Relaxed structures: F-43m TiNiSn(110) on F-43m InP(110)

1 cell of TiNiSn(110) on 1 of InP(110), with [1-10] along [1-10]; the film is strained by −0.1% and −0.1% in the plane and +0.1% along its normal. The learned potential PET-MAD placed the film on the substrate, for up to three pairs of terminations. DFT then relaxed up to 6 Å on each side of the interface, with the rest of the substrate held and the rest of the film rigid, and the same atoms of each slab alone.

The interface (11 In, 11 Ni, 11 P, 11 Sn and 11 Ti atoms), relaxed in r2SCAN+rVV10:
55
Lattice="4.162 0 0 0 5.886 0 0 0 57.6" pbc="T T F"
P 2.079 4.235 6.746
In 4.16 5.468 7.407
In 2.084 2.93 8.966
P 0.002 1.466 9.066
P 2.082 4.383 11.1
In 0.002 5.865 11.16
P 0 1.472 13.206
In 2.081 2.943 13.206
In 0 0 15.287
P 2.081 4.415 15.287
P 0 1.472 17.368
In 2.081 2.943 17.368
In 0 0 19.449
P 2.081 4.415 19.449
P 0 1.472 21.53
In 2.081 2.943 21.53
In 4.161 5.839 23.553
P 2.08 4.38 23.654
P 4.161 1.504 25.567
In 2.08 2.974 25.821
In 4.161 0.065 27.566
P 2.082 4.246 28.044
Sn 0.003 1.594 29.931
Ni 2.084 3.098 29.932
Ti 0.003 4.495 29.878
Ni 0.003 0.073 31.975
Ti 2.084 1.56 31.975
Sn 2.084 4.512 32.006
Sn 0.003 1.542 34.062
Ni 2.084 3.019 34.067
Ti 0.003 4.486 34.073
Ni 0.003 0.076 36.149
Ti 2.084 1.548 36.149
Sn 2.084 4.491 36.149
Sn 0.003 1.548 38.235
Ni 2.084 3.019 38.235
Ti 0.003 4.491 38.235
Ni 0.003 0.076 40.322
Ti 2.084 1.548 40.322
Sn 2.084 4.491 40.322
Sn 0.003 1.548 42.408
Ni 2.084 3.019 42.408
Ti 0.003 4.491 42.408
Ni 0.003 0.076 44.495
Ti 2.084 1.548 44.495
Sn 2.084 4.491 44.495
Sn 0.003 1.548 46.58
Ni 2.086 3.019 46.561
Ti 0.003 4.493 46.559
Sn 2.083 4.502 48.618
Ni 0.005 0.068 48.658
Ti 2.087 1.546 48.689
Ni 2.085 2.958 50.61
Ti 0.002 4.395 50.603
Sn 0.002 1.473 50.881

The strained slab of F-43m TiNiSn(110) alone (11 Ni, 11 Sn and 11 Ti atoms), relaxed in r2SCAN+rVV10:
33
Lattice="4.162 0 0 0 5.886 0 0 0 34.56" pbc="T T F"
Sn 0.003 1.43 6.686
Ni 2.084 2.988 7.008
Ti 0.003 4.396 7.003
Ni 0.003 0.048 8.927
Ti 2.084 1.569 8.894
Sn 2.084 4.517 8.996
Sn 0.003 1.536 11.011
Ni 2.084 3.017 11.041
Ti 0.003 4.476 11.038
Ni 0.003 0.077 13.109
Ti 2.084 1.548 13.109
Sn 2.084 4.491 13.109
Sn 0.003 1.548 15.196
Ni 2.084 3.02 15.196
Ti 0.003 4.491 15.196
Ni 0.003 0.077 17.282
Ti 2.084 1.548 17.282
Sn 2.084 4.491 17.282
Sn 0.003 1.548 19.369
Ni 2.084 3.02 19.369
Ti 0.003 4.491 19.369
Ni 0.003 0.077 21.455
Ti 2.084 1.548 21.455
Sn 2.084 4.491 21.455
Sn 0.003 1.548 23.54
Ni 2.086 3.019 23.521
Ti 0.003 4.494 23.519
Ni 0.005 0.069 25.618
Ti 2.086 1.547 25.649
Sn 2.083 4.502 25.578
Ni 2.085 2.958 27.571
Ti 0.002 4.395 27.564
Sn 0.002 1.474 27.841
